Relaxed point defects in CuCd2GaSe4 (Pmn21)

Each is one defect in a periodic cell, named by the atoms that it adds and removes. Nearby atoms may have rearranged, and its site needn't be the most stable one. Unless it was free, the lattice is the bulk crystal's, which may come from another functional.

One Cu vacancy (Cd16Cu7Ga8Se32), relaxed in r2SCAN:
63
Lattice="8.2106 7.2036 -6.8047 8.2106 -7.2036 -6.8047 -8.2106 -7.2036 -6.8047" pbc="T T T"
Cd 6.175 -4.875 -17.127
Cd 10.246 -4.875 -17.127
Se 8.211 -6.202 -16.051
Se 4.109 -6.139 -16.041
Cd 6.132 -2.354 -13.656
Cd 10.29 -2.354 -13.656
Cd 2.097 -9.6 -13.629
Cu 0 -6.063 -13.602
Cu 8.211 -6.056 -13.634
Ga 4.105 -5.983 -13.62
Cd 1.998 -2.283 -13.626
Se 2.067 -12.133 -12.944
Se 2.039 -4.878 -12.922
Se 6.171 -4.906 -12.894
Se 10.25 -4.906 -12.894
Se 0 -8.286 -12.656
Se 4.104 -8.191 -12.621
Se 8.211 -1.078 -12.636
Se 4.113 -0.996 -12.643
Se 12.308 -0.996 -12.643
Se 0 -0.927 -12.634
Cd -2.04 -4.851 -10.264
Cd 2.04 -4.851 -10.264
Ga 0 -1.218 -10.268
Ga 0 -8.42 -10.234
Cu -4.106 -8.344 -10.187
Cu 4.106 -8.344 -10.187
Cd 6.236 -4.909 -10.215
Cd 10.185 -4.909 -10.215
Ga 8.211 -1.224 -10.207
Cu 4.119 -1.147 -10.219
Cu 12.302 -1.147 -10.219
Cd 6.176 2.358 -10.239
Cd 10.245 2.358 -10.239
Se -2.059 -9.517 -9.51
Se 2.059 -9.517 -9.51
Se -2.067 -2.296 -9.505
Se 2.067 -2.296 -9.505
Se 6.149 -2.319 -9.503
Se 10.272 -2.319 -9.503
Se 0 -6.205 -9.245
Se -4.093 -6.129 -9.227
Se 4.093 -6.129 -9.227
Se 8.211 0.995 -9.227
Se 4.102 1.064 -9.236
Se 8.211 -6.244 -9.141
Cu 0 -6.08 -6.82
Ga -4.09 -5.958 -6.793
Ga 4.09 -5.958 -6.793
Cd 6.113 -2.397 -6.824
Cd -2.082 -2.345 -6.849
Cd 2.082 -2.345 -6.849
Ga 4.106 1.22 -6.815
Cd 6.212 4.921 -6.821
Se -2.005 -4.901 -6.097
Se 2.005 -4.901 -6.097
Se 6.143 -4.93 -6.139
Se 6.171 2.325 -6.117
Se 0 -1.063 -5.858
Se 4.107 -0.987 -5.817
Ga 0 -1.155 -3.431
Se -2.053 -2.292 -2.694
Se 2.053 -2.292 -2.694
